Relaxed structures from a DFT study of these cases:
- isopropoxodimethylaluminium adsorbed on a full inhibitor layer of butanethiol (bound by BuSH → C4H9S* + ½ H2; 6.1 per nm²) on bare Cu(111)
- the reaction AlMe2(OiPr) → C5H12AlO* + H* (by C-H scission; AlMe2(OiPr) = isopropoxodimethylaluminium) at a full inhibitor layer of butanethiol (bound by BuSH → C4H9S* + ½ H2; 6.1 per nm²) on bare Cu(111)
- the reaction [C4H9S]* + AlMe2(OiPr) → Me* + [C4H9S]AlMe(OiPr) (AlMe2(OiPr) = isopropoxodimethylaluminium) at a full inhibitor layer of butanethiol (bound by BuSH → C4H9S* + ½ H2; 6.1 per nm²) on bare Cu(111)
- the reaction AlMe2(OiPr) → AlMe(OiPr)* + Me* (AlMe2(OiPr) = isopropoxodimethylaluminium) at a full inhibitor layer of butanethiol (bound by BuSH → C4H9S* + ½ H2; 6.1 per nm²) on bare Cu(111)
- isopropoxodimethylaluminium adsorbed on a full inhibitor layer of butanethiol (bound by BuSH → C4H9S* + ½ H2; 6.1 per nm²), less one molecule per cell, on bare Cu(111)
- the reaction [C4H9S]* + AlMe2(OiPr) → Me* + [C4H9S]AlMe(OiPr) (AlMe2(OiPr) = isopropoxodimethylaluminium) at a full inhibitor layer of butanethiol (bound by BuSH → C4H9S* + ½ H2; 6.1 per nm²), less one molecule per cell, on bare Cu(111)
- the reaction AlMe2(OiPr) → AlMe(OiPr)* + Me* (AlMe2(OiPr) = isopropoxodimethylaluminium) at a full inhibitor layer of butanethiol (bound by BuSH → C4H9S* + ½ H2; 6.1 per nm²), less one molecule per cell, on bare Cu(111)
- the reaction AlMe2(OiPr) → C5H12AlO* + H* (by C-H scission; AlMe2(OiPr) = isopropoxodimethylaluminium) at a full inhibitor layer of butanethiol (bound by BuSH → C4H9S* + ½ H2; 6.1 per nm²), less one molecule per cell, on bare Cu(111)

They can include metastable forms and reference structures, such as a clean host or a free molecule. Learned potentials proposed many of the starting structures, and made any amorphous part.

A slab (AlC37Cu108H85OS8), relaxed in r2SCAN+rVV10 with the first 54 atoms held:
240
Lattice="13.0813 0 0 -6.5407 11.3288 0 0 0 30" pbc="T T F"
Cu 2.907 0 6
Cu 7.267 0 6
Cu 11.628 0 6
Cu 0.727 1.259 6
Cu 5.087 1.259 6
Cu 9.448 1.259 6
Cu -1.454 2.518 6
Cu 2.907 2.518 6
Cu 7.267 2.518 6
Cu 0.727 3.776 6
Cu 5.087 3.776 6
Cu 9.448 3.776 6
Cu -1.454 5.035 6
Cu 2.907 5.035 6
Cu 7.267 5.035 6
Cu -3.634 6.294 6
Cu 0.727 6.294 6
Cu 5.087 6.294 6
Cu -1.454 7.553 6
Cu 2.907 7.553 6
Cu 7.267 7.553 6
Cu -3.634 8.811 6
Cu 0.727 8.811 6
Cu 5.087 8.811 6
Cu -5.814 10.07 6
Cu -1.453 10.07 6
Cu 2.907 10.07 6
Cu 1.454 0 8.056
Cu 5.814 0 8.056
Cu 10.174 0 8.056
Cu -0.727 1.259 8.056
Cu 3.634 1.259 8.056
Cu 7.994 1.259 8.056
Cu 1.454 2.518 8.056
Cu 5.814 2.518 8.056
Cu 10.174 2.518 8.056
Cu -0.727 3.776 8.056
Cu 3.634 3.776 8.056
Cu 7.994 3.776 8.056
Cu -2.907 5.035 8.056
Cu 1.454 5.035 8.056
Cu 5.814 5.035 8.056
Cu -0.727 6.294 8.056
Cu 3.634 6.294 8.056
Cu 7.994 6.294 8.056
Cu -2.907 7.553 8.056
Cu 1.454 7.553 8.056
Cu 5.814 7.553 8.056
Cu -5.087 8.811 8.056
Cu -0.727 8.811 8.056
Cu 3.634 8.811 8.056
Cu -2.907 10.07 8.056
Cu 1.454 10.07 8.056
Cu 5.814 10.07 8.056
Cu 2.163 1.247 10.108
Cu 6.539 1.235 10.129
Cu 10.89 1.241 10.118
Cu -0.006 2.508 10.069
Cu 4.379 2.506 10.127
Cu 8.722 2.514 10.1
Cu 6.532 3.736 10.104
Cu 2.182 3.76 10.065
Cu 10.894 3.764 10.081
Cu -0.022 5.043 10.123
Cu 4.367 5.017 10.103
Cu 8.729 5.022 10.094
Cu -2.189 6.3 10.093
Cu 2.181 6.303 10.125
Cu 6.515 6.29 10.121
Cu -0.01 7.53 10.079
Cu 4.361 7.515 10.129
Cu 8.717 7.533 10.093
Cu -2.2 8.818 10.112
Cu 2.183 8.79 10.106
Cu 6.545 8.806 10.128
Cu -4.363 10.08 10.095
Cu 0.008 10.052 10.118
Cu 4.374 10.062 10.1
Cu -2.183 11.31 10.088
Cu 2.177 11.314 10.082
Cu 6.537 11.313 10.109
Cu 2.872 0.058 12.14
Cu 9.47 1.237 12.126
Cu 2.896 2.546 12.1
Cu -1.449 2.552 12.085
Cu 0.733 3.786 12.086
Cu -1.456 5.032 12.149
Cu 2.883 4.992 12.087
Cu 7.292 4.986 12.05
Cu -3.63 6.299 12.143
Cu -1.524 7.579 12.111
Cu -3.656 8.827 12.126
Cu 0.755 8.75 12.128
Cu 5.134 8.762 12.136
Cu 2.902 10.075 12.084
Cu 5.093 1.231 12.166
Cu 0.749 1.3 12.156
Cu 7.271 2.53 12.168
Cu 5.097 3.713 12.217
Cu 9.454 3.713 12.164
Cu 0.756 6.242 12.193
Cu 7.255 7.429 12.155
Cu 2.927 7.472 12.217
Cu -1.418 10.043 12.158
Cu -5.802 10.117 12.15
Cu 0.749 11.233 12.168
Cu 5.081 11.272 12.178
Cu 5.076 6.205 12.252
S -0.642 1.124 13.915
S 8.054 1.176 13.909
S -0.173 7.627 13.884
S 7.961 8.676 13.886
S 3.737 8.816 13.9
S -2.235 11.262 13.92
S 10.12 4.908 13.969
S 5.065 4.85 14.222
H 2.809 2.441 14.357
H 7.397 5.39 14.408
H 1.338 3.179 14.962
H -1.259 3.57 15.043
H -0.834 5.299 15.037
H 2.218 6.728 14.983
H -0.224 9.748 15.025
H 9.928 0.268 15.119
C 6.605 5.243 15.149
H 1.166 0.183 15.207
C 2.367 2.923 15.241
C -1.634 4.58 15.229
H -3.512 7.414 15.158
H 5.703 8.346 15.2
H 4.669 1.892 15.285
C -3.985 8.386 15.325
C 0.183 8.771 15.295
H 1.273 8.839 15.339
H -3.225 9.169 15.259
C 0.089 0.25 15.379
H 6.009 0.744 15.387
C 4.922 0.839 15.411
C 9.214 1.06 15.358
H 9.747 2.015 15.381
H 4.426 7.128 15.42
C 4.638 8.196 15.391
H 6.211 10.572 15.366
H 6.411 6.217 15.601
H 7.824 3.612 15.827
Al 3.298 4.538 15.884
H 1.111 5.746 15.902
C 2.14 6.116 15.883
H 2.314 2.149 16.014
C 6.999 4.224 16.21
H 6.166 3.551 16.427
H 3.233 0.293 16.625
C 8.463 0.786 16.648
H 0.235 1.978 16.623
C -2.203 4.737 16.626
H -0.172 7.152 16.645
H 7.567 7.646 16.63
C -0.405 8.216 16.581
H -1.494 8.297 16.552
C -4.765 8.442 16.626
H 1.424 11.142 16.575
C 4.328 0.252 16.675
C -0.249 1 16.652
H 11.755 1.185 16.69
H -2.626 5.742 16.725
H 3.086 8.857 16.714
C 4.179 8.87 16.664
H -5.312 9.387 16.678
H 4.477 9.923 16.654
H -1.948 10.52 16.737
H 7.678 1.535 16.782
H 10.046 4.037 16.766
H 2.269 6.771 16.751
H 8.255 5.572 17.332
O 4.129 4.403 17.431
C 7.389 4.926 17.506
H -0.726 3.521 17.604
H -0.333 5.224 17.572
H 10.179 0.068 17.735
C -1.158 4.519 17.715
H 4.558 2.046 17.839
H 6.555 5.575 17.79
H 4.555 7.09 17.8
H -3.283 7.393 17.789
C 0.15 8.906 17.823
H 1.243 8.919 17.757
H -0.163 9.955 17.844
H 1.268 0.081 17.87
C 0.186 0.252 17.909
C 9.381 0.801 17.87
C 4.815 0.985 17.923
H 9.878 1.777 17.931
C 4.756 8.163 17.889
C -3.884 8.306 17.866
H 5.845 8.268 17.884
H -3.173 9.138 17.894
H 6.264 10.587 17.918
H 5.909 0.937 17.958
H 1.582 3.813 18.051
H 8.534 3.319 18.394
C 7.68 3.954 18.634
C 3.458 4.734 18.631
H 3.042 5.755 18.558
H 6.817 3.307 18.803
C 2.29 3.786 18.883
H 2.652 2.76 18.989
C -1.729 4.67 19.118
H 0.107 7.184 19.135
C -0.263 8.213 19.114
H 3.152 0.417 19.204
C 4.246 0.396 19.207
C 8.652 0.508 19.175
C -0.17 0.99 19.193
H 0.306 1.972 19.227
H 7.714 7.424 19.182
H -1.351 8.174 19.214
C -4.683 8.275 19.162
H 3.113 8.557 19.25
C 4.198 8.688 19.204
H 1.67 10.838 19.158
H 11.832 1.143 19.271
H 10.593 3.911 19.319
H -2.199 5.649 19.25
H -5.277 9.185 19.282
H 4.406 9.755 19.331
H -1.988 10.683 19.338
H 7.849 1.226 19.353
H 7.905 4.471 19.571
H 5.268 5.391 19.615
H 1.75 4.059 19.794
C 4.433 4.712 19.796
H 4.835 3.705 19.932
H -0.949 4.569 19.876
H 9.335 0.554 20.026
H -4.023 8.194 20.03
H 0.134 8.73 19.991
H 0.153 0.432 20.074
H 4.583 0.953 20.084
H 4.632 8.161 20.056
H 3.937 5.014 20.722

A slab (C32Cu108H72S8), relaxed in r2SCAN+rVV10 with the first 54 atoms held:
220
Lattice="13.0813 0 0 -6.5407 11.3288 0 0 0 27.5" pbc="T T F"
Cu 2.907 0 6
Cu 7.267 0 6
Cu 11.628 0 6
Cu 0.727 1.259 6
Cu 5.087 1.259 6
Cu 9.448 1.259 6
Cu -1.454 2.518 6
Cu 2.907 2.518 6
Cu 7.267 2.518 6
Cu 0.727 3.776 6
Cu 5.087 3.776 6
Cu 9.448 3.776 6
Cu -1.454 5.035 6
Cu 2.907 5.035 6
Cu 7.267 5.035 6
Cu -3.634 6.294 6
Cu 0.727 6.294 6
Cu 5.087 6.294 6
Cu -1.454 7.553 6
Cu 2.907 7.553 6
Cu 7.267 7.553 6
Cu -3.634 8.811 6
Cu 0.727 8.811 6
Cu 5.087 8.811 6
Cu -5.814 10.07 6
Cu -1.453 10.07 6
Cu 2.907 10.07 6
Cu 1.454 0 8.055
Cu 5.814 0 8.055
Cu 10.174 0 8.055
Cu -0.727 1.259 8.055
Cu 3.634 1.259 8.055
Cu 7.994 1.259 8.055
Cu 1.454 2.518 8.055
Cu 5.814 2.518 8.055
Cu 10.174 2.518 8.055
Cu -0.727 3.776 8.055
Cu 3.634 3.776 8.055
Cu 7.994 3.776 8.055
Cu -2.907 5.035 8.055
Cu 1.454 5.035 8.055
Cu 5.814 5.035 8.055
Cu -0.727 6.294 8.055
Cu 3.634 6.294 8.055
Cu 7.994 6.294 8.055
Cu -2.907 7.553 8.055
Cu 1.454 7.553 8.055
Cu 5.814 7.553 8.055
Cu -5.087 8.811 8.055
Cu -0.727 8.811 8.055
Cu 3.634 8.811 8.055
Cu -2.907 10.07 8.055
Cu 1.454 10.07 8.055
Cu 5.814 10.07 8.055
Cu 2.159 1.236 10.12
Cu 6.526 1.238 10.132
Cu 10.882 1.243 10.122
Cu -0.007 2.502 10.08
Cu 4.378 2.51 10.112
Cu 8.721 2.512 10.094
Cu 6.536 3.747 10.093
Cu 2.187 3.753 10.073
Cu 10.893 3.768 10.081
Cu -0.019 5.035 10.123
Cu 4.365 5.027 10.099
Cu 8.716 5.025 10.116
Cu -2.186 6.297 10.106
Cu 2.188 6.301 10.122
Cu 6.527 6.301 10.106
Cu -0.013 7.523 10.087
Cu 4.364 7.532 10.131
Cu 8.717 7.531 10.094
Cu -2.213 8.789 10.109
Cu 2.175 8.79 10.107
Cu 6.539 8.81 10.134
Cu 0.007 10.047 10.1
Cu -4.36 10.082 10.109
Cu 4.369 10.068 10.116
Cu -2.188 11.323 10.09
Cu 2.175 11.314 10.081
Cu 6.539 11.312 10.123
Cu 9.438 1.231 12.138
Cu 2.901 2.531 12.097
Cu -1.464 2.551 12.086
Cu 7.27 2.557 12.135
Cu 0.745 3.775 12.098
Cu 2.894 4.992 12.099
Cu 7.267 5.011 12.092
Cu 7.286 7.458 12.148
Cu 0.726 8.753 12.133
Cu -1.471 10.045 12.07
Cu 2.88 10.072 12.094
Cu 0.707 11.207 12.147
Cu 2.902 0.018 12.193
Cu 5.106 1.247 12.193
Cu 0.756 1.294 12.184
Cu 5.093 3.723 12.174
Cu 9.448 3.715 12.154
Cu -1.437 5.03 12.155
Cu 0.771 6.234 12.175
Cu -3.622 6.308 12.154
Cu 5.105 6.273 12.203
Cu 2.92 7.49 12.213
Cu -1.501 7.584 12.172
Cu -3.655 8.82 12.152
Cu 5.145 8.791 12.162
Cu -5.793 10.124 12.167
Cu 5.07 11.301 12.187
S -0.66 1.159 13.944
S 7.9 1.2 13.86
S 10.128 4.929 13.941
S -0.088 7.595 13.937
S 7.847 8.712 13.926
S 3.739 8.793 13.921
S 4.052 0.512 14.068
S 5.134 4.949 14.051
H 3.814 2.76 14.936
H 7.254 4.093 14.889
H 2.275 1.883 14.997
H -1.203 3.717 15.086
H 7.144 5.854 15.053
H -3.376 7.655 15.059
H 1.082 9.346 15.119
H -0.67 9.636 15.095
C 3.349 1.803 15.19
C 6.599 4.915 15.187
H -0.972 5.48 15.194
H -3.307 9.434 15.178
H 1.007 0.048 15.291
H 9.557 0.179 15.27
H 9.676 1.951 15.295
C -1.701 4.67 15.285
C -3.959 8.558 15.264
C 0.103 8.879 15.26
C -0.066 0.21 15.417
C 8.984 1.107 15.352
H 5.361 7.829 15.407
H 5.982 10.564 15.383
H 3.801 6.987 15.501
C 4.28 7.968 15.49
H 7.396 0.323 16.558
C 8.115 1.147 16.596
C 3.643 1.411 16.628
H 0.07 1.977 16.616
H 7.518 2.067 16.588
C -2.408 4.689 16.625
C 6.092 4.751 16.611
H 7.759 7.629 16.637
H -0.979 7.663 16.649
C -0.026 8.203 16.612
C -4.66 8.502 16.61
H 4.39 9.779 16.647
C -0.389 0.984 16.68
H 11.611 1.152 16.735
H 5.567 3.791 16.695
H 9.973 3.847 16.678
H -3.024 5.593 16.692
H 0.761 7.444 16.712
C 3.902 8.799 16.7
H 2.824 8.993 16.688
H -5.308 9.377 16.717
H 3.232 0.412 16.827
H 4.729 1.322 16.759
H 5.345 5.527 16.814
H 3.487 3.401 17.438
H 2.002 2.482 17.523
H 7.799 5.714 17.511
C 3.087 2.403 17.646
H 7.867 3.973 17.559
C 7.186 4.821 17.672
H -3.023 7.587 17.67
H -0.729 9.941 17.672
H -0.843 3.734 17.755
C -1.455 4.639 17.815
H -0.76 5.484 17.758
C -3.69 8.449 17.785
C 0.048 9.175 17.783
H -3.045 9.335 17.761
H 1.004 9.709 17.753
H 1.168 0.129 17.896
H 9.509 0.138 17.888
C 0.083 0.279 17.947
C 8.93 1.069 17.882
H 9.665 1.883 17.894
H 3.808 7.12 18.041
H 5.365 7.927 18.016
C 4.283 8.108 18.008
H 6.183 10.605 17.989
C 8.061 1.146 19.131
C 3.419 1.993 19.074
C -2.204 4.671 19.142
C 6.609 4.841 19.081
C -4.411 8.365 19.124
C -0.102 8.466 19.123
H 7.336 0.329 19.154
C -0.271 1.051 19.211
H 4.501 1.916 19.215
H 0.211 2.032 19.22
H 7.501 2.084 19.158
H 10.201 3.816 19.232
H -2.813 5.576 19.224
H 6.001 5.736 19.238
H 8.054 7.464 19.179
H -1.068 7.959 19.19
C 3.882 8.913 19.237
H 2.808 9.112 19.241
H 2.99 1.015 19.311
H 11.731 1.214 19.281
H 5.965 3.975 19.256
H 0.676 7.708 19.25
H -5.072 9.224 19.267
H 4.395 9.878 19.263
H 3.037 2.71 19.803
H 7.396 4.833 19.84
H 8.661 1.089 20.042
H -1.521 4.648 19.993
H -3.71 8.339 19.961
H -0.029 9.163 19.96
H 0.047 0.517 20.109
H 4.125 8.382 20.16

A slab (AlC37Cu108H85OS8), relaxed in r2SCAN+rVV10 with the first 54 atoms held:
240
Lattice="13.0813 0 0 -6.5407 11.3288 0 0 0 30" pbc="T T F"
Cu 2.907 0 6
Cu 7.267 0 6
Cu 11.628 0 6
Cu 0.727 1.259 6
Cu 5.087 1.259 6
Cu 9.448 1.259 6
Cu -1.454 2.518 6
Cu 2.907 2.518 6
Cu 7.267 2.518 6
Cu 0.727 3.776 6
Cu 5.087 3.776 6
Cu 9.448 3.776 6
Cu -1.454 5.035 6
Cu 2.907 5.035 6
Cu 7.267 5.035 6
Cu -3.634 6.294 6
Cu 0.727 6.294 6
Cu 5.087 6.294 6
Cu -1.454 7.553 6
Cu 2.907 7.553 6
Cu 7.267 7.553 6
Cu -3.634 8.811 6
Cu 0.727 8.811 6
Cu 5.087 8.811 6
Cu -5.814 10.07 6
Cu -1.453 10.07 6
Cu 2.907 10.07 6
Cu 1.454 0 8.056
Cu 5.814 0 8.056
Cu 10.174 0 8.056
Cu -0.727 1.259 8.056
Cu 3.634 1.259 8.056
Cu 7.994 1.259 8.056
Cu 1.454 2.518 8.056
Cu 5.814 2.518 8.056
Cu 10.174 2.518 8.056
Cu -0.727 3.776 8.056
Cu 3.634 3.776 8.056
Cu 7.994 3.776 8.056
Cu -2.907 5.035 8.056
Cu 1.454 5.035 8.056
Cu 5.814 5.035 8.056
Cu -0.727 6.294 8.056
Cu 3.634 6.294 8.056
Cu 7.994 6.294 8.056
Cu -2.907 7.553 8.056
Cu 1.454 7.553 8.056
Cu 5.814 7.553 8.056
Cu -5.087 8.811 8.056
Cu -0.727 8.811 8.056
Cu 3.634 8.811 8.056
Cu -2.907 10.07 8.056
Cu 1.454 10.07 8.056
Cu 5.814 10.07 8.056
Cu 6.545 1.239 10.102
Cu 10.881 1.231 10.122
Cu 2.173 1.26 10.127
Cu -0.006 2.512 10.093
Cu 4.361 2.523 10.101
Cu 8.708 2.499 10.082
Cu 2.188 3.766 10.131
Cu 6.536 3.753 10.11
Cu 10.886 3.765 10.084
Cu -0.01 5.028 10.123
Cu 4.354 5.028 10.14
Cu 8.699 5.032 10.12
Cu -2.192 6.285 10.099
Cu 2.192 6.275 10.074
Cu 6.54 6.292 10.084
Cu -4.352 7.539 10.098
Cu -0.004 7.527 10.086
Cu 4.361 7.539 10.107
Cu -2.186 8.797 10.134
Cu 2.157 8.786 10.107
Cu 6.541 8.814 10.123
Cu -4.363 10.087 10.115
Cu -0.007 10.063 10.096
Cu 4.36 10.072 10.112
Cu -2.197 11.303 10.114
Cu 2.174 11.292 10.097
Cu 6.535 11.312 10.12
Cu 9.411 1.215 12.14
Cu 0.747 1.273 12.134
Cu 5.11 1.26 12.07
Cu 11.574 2.524 12.086
Cu 9.397 3.706 12.09
Cu -1.404 5.014 12.139
Cu 7.25 5.019 12.142
Cu 0.774 6.269 12.115
Cu 5.115 6.336 12.138
Cu -1.442 7.482 12.135
Cu 2.911 7.51 12.131
Cu 7.28 7.496 12.11
Cu -3.606 8.836 12.144
Cu 0.691 8.792 12.126
Cu 5.116 8.79 12.136
Cu 2.851 10.015 12.125
Cu 2.946 0.064 12.208
Cu 7.253 2.526 12.168
Cu 2.946 2.569 12.215
Cu 5.09 3.727 12.204
Cu 0.754 3.757 12.155
Cu -3.643 6.318 12.165
Cu -5.786 10.125 12.17
Cu -1.469 10.127 12.176
Cu 0.721 11.269 12.159
Cu 5.054 11.284 12.213
Cu 2.9 5.039 12.266
C 2.105 6.529 13.829
S -0.6 1.141 13.921
S 5.747 5.044 13.947
S 10.177 5.021 13.851
S 7.998 8.762 13.894
S -0.749 8.865 13.931
S 7.895 1.24 13.973
S 4.105 9.423 14.016
H -0.418 3.917 14.088
H 2.398 7.547 14.121
H 1.066 6.418 14.17
S 2.941 1.254 14.279
Al 2.251 3.537 14.453
H 2.72 5.874 14.456
C 0.364 3.949 14.847
H 5.105 0.455 14.956
H 9.925 0.491 15.051
H 9.757 2.259 15.125
H 7.548 3.951 15.111
H 7.717 5.718 15.142
H 4.965 2.205 15.214
H -3.083 8.454 15.212
H -5.711 11.006 15.161
C 4.454 1.247 15.337
C 9.232 1.31 15.26
H 0.337 4.948 15.28
C 7.018 4.892 15.288
H -1.533 6.288 15.342
H 4.223 7.309 15.254
H 0.666 10.213 15.321
C -0.1 0.18 15.419
C 4.586 8.323 15.431
H 5.679 8.293 15.398
H 1.169 8.516 15.354
C -4.017 8.986 15.388
C 0.309 9.185 15.42
H -3.783 10.053 15.423
C -2.473 5.751 15.492
H 5.659 10.756 15.533
H 0.036 3.243 15.606
H -3.253 6.478 15.718
O 3.08 4.113 15.894
H -1.688 3.919 16.276
H 0.886 1.725 16.534
H 1.15 6.122 16.454
H 8.032 7.478 16.529
C 8.602 1.183 16.632
C -2.376 4.708 16.584
C -4.74 8.525 16.639
H 8.087 0.22 16.7
C 0.055 1.027 16.666
H 7.827 1.948 16.748
H 5.59 4.153 16.703
H 9.729 4.241 16.724
C 6.355 4.932 16.652
H -0.928 7.947 16.654
C -0.475 8.943 16.697
C 4.069 8.907 16.735
H 7.416 9.098 16.749
C 4.032 1.004 16.776
H -0.847 1.625 16.833
H 5.823 5.882 16.765
H 2.977 8.834 16.761
H -1.307 9.652 16.761
H 4.289 9.979 16.765
H 3.564 0.018 16.85
H 2.791 6.543 16.928
H 3.258 1.729 17.044
C 2.412 4.439 17.106
H 1.528 3.792 17.233
C 1.948 5.891 17.157
H 5.956 0.361 17.481
H 10.349 0.494 17.685
H 5.662 2.067 17.697
H 10.159 2.231 17.68
H 7.895 3.819 17.662
H 8.135 5.548 17.694
H -0.949 5.859 17.689
C 5.186 1.082 17.768
C 9.606 1.293 17.774
C 7.368 4.771 17.784
H -2.983 8.063 17.783
H 1.243 8.355 17.833
H -5.234 11.003 17.757
C 0.346 0.177 17.899
C -1.889 5.332 17.889
H 5.758 8.326 17.934
C -3.88 8.677 17.89
C 0.393 9.031 17.949
H 4.439 7.184 17.984
C 4.667 8.254 17.979
H -3.52 9.709 17.958
H 0.816 10.036 18.039
H 6.136 10.713 17.991
H 3.833 3.25 18.234
H -2.604 6.093 18.22
H 1.592 6.128 18.164
C 3.336 4.213 18.294
H 4.104 4.986 18.323
H -0.945 3.564 18.698
C -1.666 4.324 19.005
C 8.938 1.225 19.142
H 1.114 1.81 19.101
H 8.094 7.29 19.142
C 4.739 0.821 19.201
C 0.391 0.993 19.183
H 2.773 4.259 19.231
C 6.752 4.821 19.176
H -0.721 7.642 19.187
C -4.611 8.315 19.174
C -0.36 8.672 19.224
H 8.423 0.271 19.281
H 8.196 2.02 19.256
H 10.486 3.815 19.275
H 6.057 3.992 19.331
H 6.196 5.749 19.331
C 4.156 8.886 19.267
H 7.614 8.974 19.339
H 4.378 9.957 19.298
H -2.326 11.195 19.278
H -0.585 1.433 19.402
H 3.072 8.776 19.355
H -1.227 9.32 19.368
H 4.05 1.594 19.55
H 5.588 0.793 19.887
H 9.666 1.327 19.95
H -1.279 4.808 19.905
H 7.522 4.76 19.948
H 0.679 0.377 20.038
H -3.952 8.4 20.042
H 4.612 8.426 20.147
H 0.279 8.771 20.104
